Relaxed crystal structures

Cs2Ba4I9 (P-1), relaxed in r2SCAN+rVV10:
{"group": "P-1", "cell": {"a": 10.544, "b": 9.232, "c": 14.485, "alpha": 91.22, "beta": 90.03, "gamma": 89.9}, "sites": [["Cs", "2i", 0.5072, 0.0646, 0.1613], ["Cs", "2i", 0.4929, 0.5604, 0.3278], ["Ba", "2i", 0.9976, 0.0399, 0.1814], ["Ba", "2i", 0.0008, 0.5412, 0.3259], ["Ba", "2i", 0.2312, 0.4276, 0.9881], ["Ba", "2i", 0.7477, 0.9251, 0.5096], ["I", "2i", 0.9566, 0.1723, 0.4122], ["I", "2i", 0.2087, 0.0416, 0.9985], ["I", "2i", 0.7725, 0.5412, 0.5008], ["I", "2i", 0.5442, 0.1799, 0.4181], ["I", "2i", 0.46, 0.6845, 0.0708], ["I", "2i", 0.2276, 0.3213, 0.2196], ["I", "2i", 0.7715, 0.81, 0.2736], ["I", "2i", 0.7817, 0.3394, 0.1922], ["I", "2i", 0.219, 0.8359, 0.301]]}

CsNaBa2I4 (P21/c), relaxed in r2SCAN+rVV10:
{"group": "P2_1/c", "cell": {"a": 10.461, "b": 9.666, "c": 13.98, "beta": 90.9}, "sites": [["Cs", "4e", 0.5096, 0.0594, 0.1714], ["Ba", "4e", -0.0116, 0.0605, 0.1848], ["Ba", "4e", 0.2264, 0.3932, 0.9752], ["Na", "4e", 0.847, 0.2376, 0.4209], ["I", "4e", 0.2221, 0.0329, 1.0027], ["I", "4e", 0.5506, 0.1793, 0.4336], ["I", "4e", 0.2297, 0.3139, 0.2251], ["I", "4e", 0.7743, 0.351, 0.2004]]}

Cs2Sr4I9 (P-1), relaxed in r2SCAN+rVV10:
{"group": "P-1", "cell": {"a": 10.208, "b": 9.034, "c": 14.174, "alpha": 90.18, "beta": 90.08, "gamma": 89.36}, "sites": [["Cs", "2i", 0.5042, 0.0648, 0.1612], ["Cs", "2i", 0.4923, 0.5719, 0.3308], ["Sr", "2i", 0.9927, 0.0632, 0.1799], ["Sr", "2i", -0.0032, 0.5389, 0.3245], ["Sr", "2i", 0.2236, 0.4453, 0.9947], ["Sr", "2i", 0.7523, 0.9301, 0.5099], ["I", "2i", 0.9566, 0.1704, 0.4105], ["I", "2i", 0.1976, 0.0494, 0.9979], ["I", "2i", 0.7834, 0.5437, 0.5022], ["I", "2i", 0.5383, 0.1798, 0.4244], ["I", "2i", 0.4682, 0.683, 0.0693], ["I", "2i", 0.2231, 0.3289, 0.22], ["I", "2i", 0.7838, 0.8215, 0.2795], ["I", "2i", 0.7719, 0.3503, 0.197], ["I", "2i", 0.2043, 0.8413, 0.2989]]}

CsCa3I6 (P-1), relaxed in r2SCAN+rVV10:
{"group": "P-1", "cell": {"a": 9.735, "b": 9.565, "c": 9.804, "alpha": 95.81, "beta": 70.67, "gamma": 90.77}, "sites": [["Cs", "2i", 0.3581, 0.5353, 0.3406], ["Ca", "2i", 0.296, 0.9057, -0.0142], ["Ca", "2i", 0.0916, 0.2877, 0.001], ["Ca", "2i", 0.8862, 0.0288, 0.3373], ["I", "2i", 0.4092, 0.2111, -0.0028], ["I", "2i", 0.7936, 0.4053, -0.0033], ["I", "2i", 0.1973, 0.9273, 0.3246], ["I", "2i", 0.5947, 0.1553, 0.3431], ["I", "2i", 0.0035, 0.3312, 0.333], ["I", "2i", 0.7822, 0.7242, 0.3301]]}

Cs7Sr17I39 (P1), relaxed in r2SCAN+rVV10:
{"group": "P1", "cell": {"a": 10.145, "b": 18.237, "c": 14.257, "alpha": 90.22, "beta": 90.04, "gamma": 90.28}, "sites": [["Cs", "1a", 0.508, 0.534, 0.172], ["Cs", "1a", 0.4932, 0.7841, 0.3387], ["Cs", "1a", 0.4923, 0.4772, 0.843], ["Cs", "1a", 0.4917, 0.9642, 0.8345], ["Cs", "1a", 0.4957, 0.2296, 0.6873], ["Cs", "1a", 0.5059, 0.72, 0.6719], ["Cs", "1a", -0.0073, 0.2228, 0.6611], ["Sr", "1a", 0.4967, 0.0414, 0.1467], ["Sr", "1a", 0.4833, 0.2482, 0.3014], ["Sr", "1a", 0.0099, 0.0254, 0.1865], ["Sr", "1a", 1.0038, 0.5156, 0.1872], ["Sr", "1a", 0.0021, 0.2672, 0.3262], ["Sr", "1a", -0.0017, 0.7692, 0.3247], ["Sr", "1a", -0.0004, 0.4771, 0.8215], ["Sr", "1a", -0.0051, 0.9888, 0.8221], ["Sr", "1a", -0.0029, 0.7314, 0.6855], ["Sr", "1a", 0.2461, 0.2111, 0.0168], ["Sr", "1a", 0.2379, 0.7162, 0.9988], ["Sr", "1a", 0.7381, 0.4618, 0.5066], ["Sr", "1a", 0.7562, 0.9635, 0.5076], ["Sr", "1a", 0.7579, 0.2881, 0.0082], ["Sr", "1a", 0.7535, 0.7918, 0.015], ["Sr", "1a", 0.2541, 0.0377, 0.4939], ["Sr", "1a", 0.2414, 0.5374, 0.4977], ["I", "1a", 0.9617, 0.092, 0.4129], ["I", "1a", 0.9528, 0.5821, 0.4054], ["I", "1a", 0.0422, 0.3303, 0.1093], ["I", "1a", 0.0441, 0.8373, 0.0987], ["I", "1a", 0.0319, 0.4144, 0.5863], ["I", "1a", 0.043, 0.9212, 0.5976], ["I", "1a", 0.9587, 0.1632, 0.9184], ["I", "1a", 0.9504, 0.6687, 0.9107], ["I", "1a", 0.2206, 0.0217, 0.0077], ["I", "1a", 0.2089, 0.5241, 0.0052], ["I", "1a", 0.7258, 0.2688, 0.4771], ["I", "1a", 0.7882, 0.773, 0.5059], ["I", "1a", 0.7934, 0.4792, 0.0083], ["I", "1a", 0.7806, 0.9826, 0.0143], ["I", "1a", 0.2625, 0.2273, 0.4717], ["I", "1a", 0.2076, 0.7296, 0.5037], ["I", "1a", 0.5359, 0.073, 0.3826], ["I", "1a", 0.5345, 0.5928, 0.4293], ["I", "1a", 0.4686, 0.3379, 0.0951], ["I", "1a", 0.463, 0.8555, 0.0864], ["I", "1a", 0.4499, 0.4189, 0.5917], ["I", "1a", 0.4625, 0.9105, 0.5712], ["I", "1a", 0.5373, 0.1541, 0.9442], ["I", "1a", 0.5339, 0.6693, 0.9357], ["I", "1a", 0.2242, 0.6621, 0.223], ["I", "1a", 0.7694, 0.4079, 0.2819], ["I", "1a", 0.7815, 0.9125, 0.2838], ["I", "1a", 0.7647, 0.3456, 0.7895], ["I", "1a", 0.7796, 0.8433, 0.7896], ["I", "1a", 0.242, 0.0839, 0.7211], ["I", "1a", 0.2174, 0.5921, 0.7231], ["I", "1a", 0.7624, 0.1717, 0.191], ["I", "1a", 0.7813, 0.6763, 0.1916], ["I", "1a", 0.2329, 0.4201, 0.3176], ["I", "1a", 0.2144, 0.9239, 0.3161], ["I", "1a", 0.2175, 0.3328, 0.8349], ["I", "1a", 0.2122, 0.8292, 0.8172], ["I", "1a", 0.7515, 0.068, 0.6955], ["I", "1a", 0.7841, 0.5779, 0.6887]]}

Cs2CaScI6 (P-6m2), relaxed in r2SCAN:
{"group": "P-6m2", "cell": {"a": 8.479, "c": 14.221}, "sites": [["Cs", "1e", "2/3", "1/3", 0], ["Cs", "1f", "2/3", "1/3", 0.5], ["Cs", "2h", "1/3", "2/3", 0.2517], ["Sc", "2g", 0, 0, 0.1084], ["Ca", "2g", 0, 0, 0.3656], ["I", "3j", 0.1688, 0.8312, 0], ["I", "6n", 0.833, 0.167, 0.2348], ["I", "3k", 0.1689, 0.8311, 0.5]]}

Cs2CaYI6 (P-6m2), relaxed in r2SCAN:
{"group": "P-6m2", "cell": {"a": 8.572, "c": 14.395}, "sites": [["Cs", "1e", "2/3", "1/3", 0], ["Cs", "1f", "2/3", "1/3", 0.5], ["Cs", "2h", "1/3", "2/3", 0.2584], ["Y", "2g", 0, 0, 0.1156], ["Ca", "2g", 0, 0, 0.3679], ["I", "3j", 0.1732, 0.8268, 0], ["I", "6n", 0.8297, 0.1703, 0.2424], ["I", "3k", 0.1681, 0.8319, 0.5]]}

Cs2CaScI6 (P-6m2), relaxed in r2SCAN+rVV10:
{"group": "P-6m2", "cell": {"a": 8.35, "c": 14.028}, "sites": [["Cs", "1e", "2/3", "1/3", 0], ["Cs", "1f", "2/3", "1/3", 0.5], ["Cs", "2h", "1/3", "2/3", 0.2512], ["Sc", "2g", 0, 0, 0.1095], ["Ca", "2g", 0, 0, 0.366], ["I", "3j", 0.1711, 0.8289, 0], ["I", "6n", 0.8304, 0.1696, 0.2355], ["I", "3k", 0.1713, 0.8287, 0.5]]}

Cs2CaLuI6 (P-6m2), relaxed in r2SCAN:
{"group": "P-6m2", "cell": {"a": 8.553, "c": 14.179}, "sites": [["Cs", "1e", "2/3", "1/3", 0], ["Cs", "1f", "2/3", "1/3", 0.5], ["Cs", "2h", "1/3", "2/3", 0.2559], ["Lu", "2g", 0, 0, 0.1138], ["Ca", "2g", 0, 0, 0.3658], ["I", "3j", 0.1719, 0.8281, 0], ["I", "6n", 0.8306, 0.1694, 0.2376], ["I", "3k", 0.1685, 0.8315, 0.5]]}

Cs2CaScI6 (P63/mmc), relaxed in r2SCAN+rVV10:
{"group": "P6_3/mmc", "cell": {"a": 8.479, "c": 27.514}, "sites": [["Cs", "2a", 0, 0, 0], ["Cs", "2c", "1/3", "2/3", 0.25], ["Cs", "4f", "2/3", "1/3", 0.1228], ["Sc", "4e", 0, 0, 0.1953], ["Ca", "4f", "1/3", "2/3", 0.0667], ["I", "6g", 0.5, 0, 0], ["I", "6h", 0.83, 0.17, 0.25], ["I", "12k", 0.1613, 0.8387, 0.1287]]}

Cs2CaScI6 (Imm2), relaxed in r2SCAN+rVV10:
{"group": "Imm2", "cell": {"a": 8.351, "b": 14.033, "c": 14.432}, "sites": [["Cs", "2a", 0, 0, 0.662], ["Cs", "2b", 0, 0.5, 0.6681], ["Cs", "4d", 0, 0.2507, 0.332], ["Sc", "4d", 0, 0.1093, -0.0013], ["Ca", "4d", 0, 0.3654, -0.0017], ["I", "2a", 0, 0, 0.1696], ["I", "4c", 0.257, 0, 0.9138], ["I", "2b", 0, 0.5, 0.1701], ["I", "4c", 0.7565, 0, 0.4122], ["I", "4d", 0, 0.2341, 0.8284], ["I", "8e", 0.2543, 0.2353, 0.0838]]}
